Relaxed structures from a DFT study of PhSH adsorbed on bare W(110)

They can include metastable forms and reference structures, such as a clean host or a free molecule. Learned potentials proposed many of the starting structures, and made any amorphous part.

A slab (C6H6SW64), relaxed in r2SCAN+rVV10 with the first 32 atoms held:
77
Lattice="10.9511 0 0 -3.6504 10.3248 0 0 0 28" pbc="T T F"
W 0.913 1.291 5
W 3.65 1.291 5
W 6.388 1.291 5
W 9.126 1.291 5
W 0 3.872 5
W 2.738 3.872 5
W 5.476 3.872 5
W 8.213 3.872 5
W -0.913 6.453 5
W 1.825 6.453 5
W 4.563 6.453 5
W 7.301 6.453 5
W -1.825 9.034 5
W 0.913 9.034 5
W 3.65 9.034 5
W 6.388 9.034 5
W 0 0 7.235
W 2.738 0 7.235
W 5.476 0 7.235
W 8.213 0 7.235
W -0.913 2.581 7.235
W 1.825 2.581 7.235
W 4.563 2.581 7.235
W 7.301 2.581 7.235
W -1.825 5.162 7.235
W 0.913 5.162 7.235
W 3.65 5.162 7.235
W 6.388 5.162 7.235
W -2.738 7.744 7.235
W 0 7.744 7.235
W 2.738 7.744 7.235
W 5.476 7.744 7.235
W 0.919 1.301 9.468
W 3.648 1.293 9.479
W 6.4 1.282 9.477
W 9.141 1.295 9.472
W -0.003 3.876 9.484
W 2.726 3.868 9.479
W 5.464 3.869 9.48
W 8.209 3.876 9.469
W 1.825 6.448 9.492
W 4.558 6.434 9.468
W -0.912 6.456 9.472
W 7.299 6.463 9.475
W -1.832 9.048 9.49
W 0.907 9.035 9.472
W 3.652 9.027 9.474
W 6.388 9.062 9.47
W 5.438 0.024 11.633
W 1.818 2.582 11.633
W 4.555 2.578 11.638
W 7.29 2.582 11.63
W 10.026 2.585 11.623
W 9.12 5.165 11.643
W -0.012 7.75 11.647
W 8.226 7.691 11.645
W 2.698 7.796 11.64
W 5.464 7.758 11.618
W -0.92 10.323 11.646
W 6.434 5.1 11.672
W 0.918 5.173 11.652
W 3.645 5.193 11.704
W 7.284 10.323 11.744
W 8.182 0.038 11.78
S 5.181 5.832 13.598
C 6.82 8.13 13.6
C 4.37 8.496 13.66
C 5.48 7.578 13.808
C 9.576 0.105 13.929
H 7.657 7.451 13.862
H 3.373 8.101 13.924
C 7.066 9.558 13.874
C 4.561 9.932 13.919
H 9.721 1.092 14.353
H 7.472 0.128 14.514
H -3.021 9.81 14.478
H 5.298 5.296 14.873

A slab (C6H6SW64), relaxed in r2SCAN+rVV10 with the first 32 atoms held:
77
Lattice="10.9511 0 0 -3.6504 10.3248 0 0 0 28" pbc="T T F"
W 0.913 1.291 5
W 3.65 1.291 5
W 6.388 1.291 5
W 9.126 1.291 5
W 0 3.872 5
W 2.738 3.872 5
W 5.476 3.872 5
W 8.213 3.872 5
W -0.913 6.453 5
W 1.825 6.453 5
W 4.563 6.453 5
W 7.301 6.453 5
W -1.825 9.034 5
W 0.913 9.034 5
W 3.65 9.034 5
W 6.388 9.034 5
W 0 0 7.235
W 2.738 0 7.235
W 5.476 0 7.235
W 8.213 0 7.235
W -0.913 2.581 7.235
W 1.825 2.581 7.235
W 4.563 2.581 7.235
W 7.301 2.581 7.235
W -1.825 5.162 7.235
W 0.913 5.162 7.235
W 3.65 5.162 7.235
W 6.388 5.162 7.235
W -2.738 7.744 7.235
W 0 7.744 7.235
W 2.738 7.744 7.235
W 5.476 7.744 7.235
W 0.911 1.291 9.473
W 3.644 1.28 9.46
W 6.373 1.286 9.47
W 9.113 1.3 9.486
W 0.006 3.869 9.474
W 2.748 3.865 9.485
W 5.481 3.868 9.467
W 8.213 3.889 9.469
W 4.573 6.446 9.485
W -0.904 6.45 9.485
W 1.829 6.45 9.478
W 7.309 6.463 9.46
W -1.824 9.034 9.485
W 0.918 9.028 9.485
W 3.655 9.03 9.474
W 6.388 9.036 9.473
W 2.738 -0.001 11.623
W -0.881 2.568 11.642
W 1.821 2.575 11.633
W -1.808 5.158 11.624
W 0.926 5.158 11.646
W -2.736 7.744 11.623
W 0.009 7.738 11.649
W 2.747 7.733 11.646
W 5.48 7.751 11.632
W -3.644 10.321 11.645
W 1.835 10.311 11.624
W 4.586 10.301 11.642
W 4.56 2.574 11.722
W 7.328 2.563 11.729
W 3.622 5.183 11.658
W 6.395 5.169 11.721
C 4.841 4.324 13.622
C 5.858 2.077 13.789
C 7.299 4.116 13.789
H 9.201 1.249 13.873
C 7.225 2.64 13.866
C 4.677 2.893 13.885
H 3.967 4.942 13.913
C 6.135 4.956 13.885
H 5.781 1.046 14.136
H 8.245 4.534 14.135
H 3.82 2.538 14.444
H 6.184 5.884 14.441
S 8.425 1.79 14.878

A slab (C6H6SW64), relaxed in r2SCAN+rVV10 with the first 32 atoms held:
77
Lattice="10.9511 0 0 -3.6504 10.3248 0 0 0 28" pbc="T T F"
W 0.913 1.291 5
W 3.65 1.291 5
W 6.388 1.291 5
W 9.126 1.291 5
W 0 3.872 5
W 2.738 3.872 5
W 5.476 3.872 5
W 8.213 3.872 5
W -0.913 6.453 5
W 1.825 6.453 5
W 4.563 6.453 5
W 7.301 6.453 5
W -1.825 9.034 5
W 0.913 9.034 5
W 3.65 9.034 5
W 6.388 9.034 5
W 0 0 7.235
W 2.738 0 7.235
W 5.476 0 7.235
W 8.213 0 7.235
W -0.913 2.581 7.235
W 1.825 2.581 7.235
W 4.563 2.581 7.235
W 7.301 2.581 7.235
W -1.825 5.162 7.235
W 0.913 5.162 7.235
W 3.65 5.162 7.235
W 6.388 5.162 7.235
W -2.738 7.744 7.235
W 0 7.744 7.235
W 2.738 7.744 7.235
W 5.476 7.744 7.235
W 0.91 1.295 9.471
W 3.645 1.291 9.491
W 6.376 1.271 9.471
W 9.118 1.297 9.483
W -0.009 3.885 9.489
W 2.731 3.875 9.467
W 5.48 3.861 9.479
W 8.21 3.89 9.477
W 4.577 6.447 9.474
W -0.91 6.467 9.467
W 1.823 6.459 9.481
W 7.318 6.457 9.472
W -1.829 9.04 9.484
W 0.901 9.035 9.481
W 3.638 9.032 9.479
W 6.387 9.035 9.461
W 2.717 0.028 11.647
W 10.941 0.01 11.636
W -0.896 2.54 11.647
W 1.805 2.595 11.646
W 4.509 2.634 11.637
W 0.911 5.164 11.643
W 3.616 5.19 11.623
W 2.742 7.735 11.645
W -0.02 7.754 11.648
W 5.459 7.754 11.619
W 8.206 7.757 11.624
W 5.448 0.047 11.723
W 7.274 2.591 11.671
W 9.116 5.168 11.739
W 4.619 10.275 11.655
W 6.352 5.201 11.773
H 1.455 8.637 12.738
S 7.043 0.737 13.597
C 8.676 3.061 13.606
C 6.225 3.414 13.734
C 7.339 2.517 13.823
H 9.509 2.377 13.869
C 8.92 4.49 13.88
C 6.412 4.854 13.932
C 7.776 5.357 13.921
H 5.237 3.012 13.996
H 7.919 6.353 14.326
H -1.166 4.751 14.477
H 5.672 5.396 14.507

A slab (C6H6SW64), relaxed in r2SCAN+rVV10 with the first 32 atoms held:
77
Lattice="10.9511 0 0 -3.6504 10.3248 0 0 0 28" pbc="T T F"
W 0.913 1.291 5
W 3.65 1.291 5
W 6.388 1.291 5
W 9.126 1.291 5
W 0 3.872 5
W 2.738 3.872 5
W 5.476 3.872 5
W 8.213 3.872 5
W -0.913 6.453 5
W 1.825 6.453 5
W 4.563 6.453 5
W 7.301 6.453 5
W -1.825 9.034 5
W 0.913 9.034 5
W 3.65 9.034 5
W 6.388 9.034 5
W 0 0 7.235
W 2.738 0 7.235
W 5.476 0 7.235
W 8.213 0 7.235
W -0.913 2.581 7.235
W 1.825 2.581 7.235
W 4.563 2.581 7.235
W 7.301 2.581 7.235
W -1.825 5.162 7.235
W 0.913 5.162 7.235
W 3.65 5.162 7.235
W 6.388 5.162 7.235
W -2.738 7.744 7.235
W 0 7.744 7.235
W 2.738 7.744 7.235
W 5.476 7.744 7.235
W 0.915 1.289 9.48
W 3.664 1.281 9.486
W 6.396 1.299 9.457
W 9.133 1.291 9.485
W 0.002 3.867 9.485
W 2.738 3.857 9.466
W 5.474 3.873 9.481
W 8.215 3.87 9.48
W -0.918 6.446 9.458
W 1.813 6.446 9.477
W 4.551 6.463 9.491
W 7.296 6.457 9.482
W -1.813 9.027 9.486
W 0.918 9.031 9.468
W 3.654 9.048 9.48
W 6.402 9.039 9.464
W 8.231 0.019 11.626
W 4.595 2.591 11.643
W 7.307 2.584 11.628
W 6.431 5.135 11.649
W 0.879 5.158 11.62
W 9.124 5.159 11.633
W 8.199 7.728 11.634
W -3.638 10.317 11.636
W 2.72 0.015 11.65
W 5.489 0.03 11.725
W -0.895 2.583 11.651
W 1.829 2.58 11.654
W 3.659 5.14 11.7
W -0.02 7.732 11.732
W 2.728 7.738 11.687
W 5.509 7.736 11.683
H 3.318 3.465 12.764
S 4.1 6.803 13.543
C 0.314 9.496 13.627
C 1.314 7.246 13.827
C 2.625 7.853 13.837
C 2.77 9.292 13.809
C 0.136 8.063 13.905
H -0.557 10.116 13.915
C 1.609 10.133 13.901
H 1.249 6.202 14.138
H 3.736 9.698 14.119
H 5.306 0.734 14.459
H -0.716 7.723 14.479

A slab (C6H6SW64), relaxed in rev-vdW-DF2 with the first 32 atoms held:
77
Lattice="10.9873 0 0 -3.6624 10.3589 0 0 0 28.0924" pbc="T T F"
W 0.916 1.295 5.016
W 3.662 1.295 5.016
W 6.409 1.295 5.016
W 9.156 1.295 5.016
W 0 3.885 5.016
W 2.747 3.885 5.016
W 5.494 3.885 5.016
W 8.24 3.885 5.016
W -0.916 6.474 5.016
W 1.831 6.474 5.016
W 4.578 6.474 5.016
W 7.325 6.474 5.016
W -1.831 9.064 5.016
W 0.916 9.064 5.016
W 3.662 9.064 5.016
W 6.409 9.064 5.016
W 0 0 7.259
W 2.747 0 7.259
W 5.494 0 7.259
W 8.24 0 7.259
W -0.916 2.59 7.259
W 1.831 2.59 7.259
W 4.578 2.59 7.259
W 7.325 2.59 7.259
W -1.831 5.179 7.259
W 0.916 5.179 7.259
W 3.662 5.179 7.259
W 6.409 5.179 7.259
W -2.747 7.77 7.259
W 0 7.77 7.259
W 2.747 7.77 7.259
W 5.494 7.77 7.259
W 0.923 1.305 9.496
W 3.661 1.295 9.507
W 6.424 1.284 9.507
W 9.17 1.298 9.498
W -0.003 3.888 9.512
W 2.734 3.88 9.507
W 5.482 3.881 9.508
W 8.236 3.888 9.498
W -0.916 6.478 9.501
W 1.832 6.47 9.52
W 4.574 6.454 9.495
W 7.322 6.484 9.503
W -1.837 9.078 9.516
W 0.91 9.063 9.5
W 3.668 9.058 9.505
W 6.41 9.092 9.494
W 5.458 0.016 11.667
W 1.826 2.591 11.669
W 4.567 2.58 11.669
W 7.318 2.583 11.667
W 10.062 2.598 11.656
W 6.462 5.109 11.7
W 0.92 5.19 11.686
W 3.654 5.21 11.734
W 9.152 5.181 11.678
W 8.251 7.717 11.675
W -0.016 7.775 11.682
W 2.701 7.815 11.67
W 5.479 7.779 11.652
W -0.922 10.356 11.677
W 8.213 0.035 11.813
W 10.966 -0.001 11.765
S 5.199 5.823 13.647
C 6.856 8.116 13.648
C 4.402 8.505 13.732
H 7.69 7.424 13.915
C 5.508 7.579 13.85
C 7.112 9.548 13.91
C 9.64 0.073 13.976
H 3.396 8.115 13.994
C 4.606 9.945 13.968
H 9.8 1.066 14.403
H -2.989 9.803 14.494
H 7.527 0.123 14.563
H 5.319 5.284 14.94

A slab (C6H6SW64), relaxed in vdW-DF2 with the first 32 atoms held:
77
Lattice="11.2424 0 0 -3.7475 10.5994 0 0 0 28.7448" pbc="T T F"
W 0.937 1.325 5.133
W 3.747 1.325 5.133
W 6.558 1.325 5.133
W 9.369 1.325 5.133
W 0 3.975 5.133
W 2.811 3.975 5.133
W 5.622 3.975 5.133
W 8.431 3.975 5.133
W -0.937 6.625 5.133
W 1.873 6.625 5.133
W 4.684 6.625 5.133
W 7.495 6.625 5.133
W -1.874 9.274 5.133
W 0.937 9.274 5.133
W 3.747 9.274 5.133
W 6.558 9.274 5.133
W 0 0 7.428
W 2.811 0 7.428
W 5.622 0 7.428
W 8.431 0 7.428
W -0.937 2.65 7.428
W 1.873 2.65 7.428
W 4.684 2.65 7.428
W 7.495 2.65 7.428
W -1.874 5.299 7.428
W 0.937 5.299 7.428
W 3.747 5.299 7.428
W 6.558 5.299 7.428
W -2.811 7.95 7.428
W 0 7.95 7.428
W 2.811 7.95 7.428
W 5.622 7.95 7.428
W 0.943 1.335 9.72
W 3.75 1.327 9.726
W 6.579 1.311 9.738
W 9.379 1.324 9.737
W -0.008 3.978 9.733
W 2.807 3.975 9.736
W 5.623 3.966 9.728
W 8.415 3.985 9.733
W -0.94 6.628 9.717
W 1.868 6.629 9.726
W 4.69 6.606 9.721
W 7.485 6.628 9.736
W -1.88 9.287 9.73
W 0.936 9.275 9.717
W 3.755 9.271 9.73
W 6.552 9.294 9.729
W 2.825 0.013 11.935
W 4.681 2.643 11.945
W -0.938 2.674 11.929
W 1.874 2.651 11.943
W 7.496 2.669 11.948
W 3.711 5.272 11.921
W 9.36 5.321 11.947
W -2.763 7.938 11.931
W 2.777 7.934 11.921
W -0.012 7.958 11.944
W 5.58 7.958 11.948
W 1.861 10.587 11.937
W 0.006 0.026 12.038
W 0.918 5.305 11.955
W 6.578 5.28 12.045
W 8.392 0.028 12.104
C 7.34 8.604 14.047
C 6.037 7.948 14.254
H 8.219 8.014 14.336
C 4.869 8.746 14.383
C 7.442 10.041 14.353
C 4.944 10.207 14.402
C 10.009 0.211 14.475
S 5.954 6.144 14.504
H 3.938 8.28 14.682
H 10.083 1.236 14.815
H -2.874 10.418 14.766
H 7.876 0.131 14.888
H 6.995 6.035 15.394

A slab (C6H6SW64), relaxed in rev-vdW-DF2 with the first 32 atoms held:
77
Lattice="10.9873 0 0 -3.6624 10.3589 0 0 0 28.0924" pbc="T T F"
W 0.916 1.295 5.016
W 3.662 1.295 5.016
W 6.409 1.295 5.016
W 9.156 1.295 5.016
W 0 3.885 5.016
W 2.747 3.885 5.016
W 5.494 3.885 5.016
W 8.24 3.885 5.016
W -0.916 6.474 5.016
W 1.831 6.474 5.016
W 4.578 6.474 5.016
W 7.325 6.474 5.016
W -1.831 9.064 5.016
W 0.916 9.064 5.016
W 3.662 9.064 5.016
W 6.409 9.064 5.016
W 0 0 7.259
W 2.747 0 7.259
W 5.494 0 7.259
W 8.24 0 7.259
W -0.916 2.59 7.259
W 1.831 2.59 7.259
W 4.578 2.59 7.259
W 7.325 2.59 7.259
W -1.831 5.179 7.259
W 0.916 5.179 7.259
W 3.662 5.179 7.259
W 6.409 5.179 7.259
W -2.747 7.77 7.259
W 0 7.77 7.259
W 2.747 7.77 7.259
W 5.494 7.77 7.259
W 0.918 1.292 9.508
W 3.677 1.285 9.514
W 6.415 1.303 9.487
W 9.162 1.295 9.513
W 0.001 3.879 9.512
W 2.747 3.87 9.493
W 5.49 3.886 9.509
W 8.241 3.883 9.509
W -0.921 6.467 9.486
W 1.82 6.467 9.503
W 4.564 6.485 9.517
W 7.319 6.479 9.51
W -1.819 9.056 9.514
W 0.921 9.061 9.495
W 3.665 9.077 9.507
W 6.423 9.068 9.492
W 2.725 0.014 11.681
W 8.263 0.025 11.655
W -0.9 2.592 11.685
W 1.833 2.586 11.688
W 4.612 2.599 11.678
W 7.331 2.595 11.667
W 0.878 5.167 11.65
W 3.667 5.159 11.734
W 6.449 5.152 11.681
W 9.15 5.174 11.669
W 8.22 7.75 11.669
W 2.732 7.766 11.706
W 5.521 7.762 11.716
W -3.649 10.348 11.67
W 5.511 0.029 11.753
W -0.022 7.753 11.757
H 3.339 3.478 12.812
S 4.094 6.835 13.594
C 0.282 9.52 13.668
C 1.293 7.27 13.88
C 2.604 7.885 13.872
C 0.11 8.084 13.949
C 2.743 9.328 13.879
C 1.577 10.164 13.947
H -0.599 10.143 13.956
H 1.23 6.217 14.188
H 3.712 9.74 14.193
H 5.276 0.747 14.496
H -0.759 7.734 14.507

A slab (C6H6SW64), relaxed in vdW-DF2 with the first 32 atoms held:
77
Lattice="11.2424 0 0 -3.7475 10.5994 0 0 0 28.7448" pbc="T T F"
W 0.937 1.325 5.133
W 3.747 1.325 5.133
W 6.558 1.325 5.133
W 9.369 1.325 5.133
W 0 3.975 5.133
W 2.811 3.975 5.133
W 5.622 3.975 5.133
W 8.431 3.975 5.133
W -0.937 6.625 5.133
W 1.873 6.625 5.133
W 4.684 6.625 5.133
W 7.495 6.625 5.133
W -1.874 9.274 5.133
W 0.937 9.274 5.133
W 3.747 9.274 5.133
W 6.558 9.274 5.133
W 0 0 7.428
W 2.811 0 7.428
W 5.622 0 7.428
W 8.431 0 7.428
W -0.937 2.65 7.428
W 1.873 2.65 7.428
W 4.684 2.65 7.428
W 7.495 2.65 7.428
W -1.874 5.299 7.428
W 0.937 5.299 7.428
W 3.747 5.299 7.428
W 6.558 5.299 7.428
W -2.811 7.95 7.428
W 0 7.95 7.428
W 2.811 7.95 7.428
W 5.622 7.95 7.428
W 0.942 1.323 9.734
W 3.763 1.314 9.74
W 6.56 1.333 9.711
W 9.376 1.326 9.734
W 0 3.97 9.733
W 2.812 3.962 9.719
W 5.615 3.977 9.733
W 8.432 3.974 9.73
W -0.943 6.623 9.713
W 1.861 6.621 9.727
W 4.671 6.636 9.743
W 7.487 6.631 9.733
W -1.86 9.267 9.739
W 0.943 9.271 9.73
W 3.747 9.288 9.733
W 6.572 9.277 9.716
W 8.466 0.042 11.914
W 4.725 2.662 11.948
W 7.501 2.665 11.941
W 0.885 5.274 11.909
W 9.357 5.292 11.946
W 8.405 7.93 11.939
W -3.729 10.59 11.945
W 2.791 0.011 11.951
W 5.647 0.043 12.039
W 1.869 2.642 11.961
W -0.92 2.652 11.96
W 3.744 5.284 12.012
W 6.597 5.277 11.95
W -0.025 7.923 12.042
W 2.799 7.943 11.955
W 5.65 7.95 11.998
H 3.455 3.564 13.085
S 4.129 7.046 13.981
C 2.624 8.11 14.201
C 0.294 9.758 14.179
C 1.313 7.503 14.335
C 2.761 9.55 14.325
C 0.147 8.316 14.379
C 1.604 10.376 14.376
H -0.568 10.371 14.456
H 1.248 6.457 14.612
H 3.726 9.96 14.604
H 5.416 0.763 14.813
H -0.759 7.928 14.825
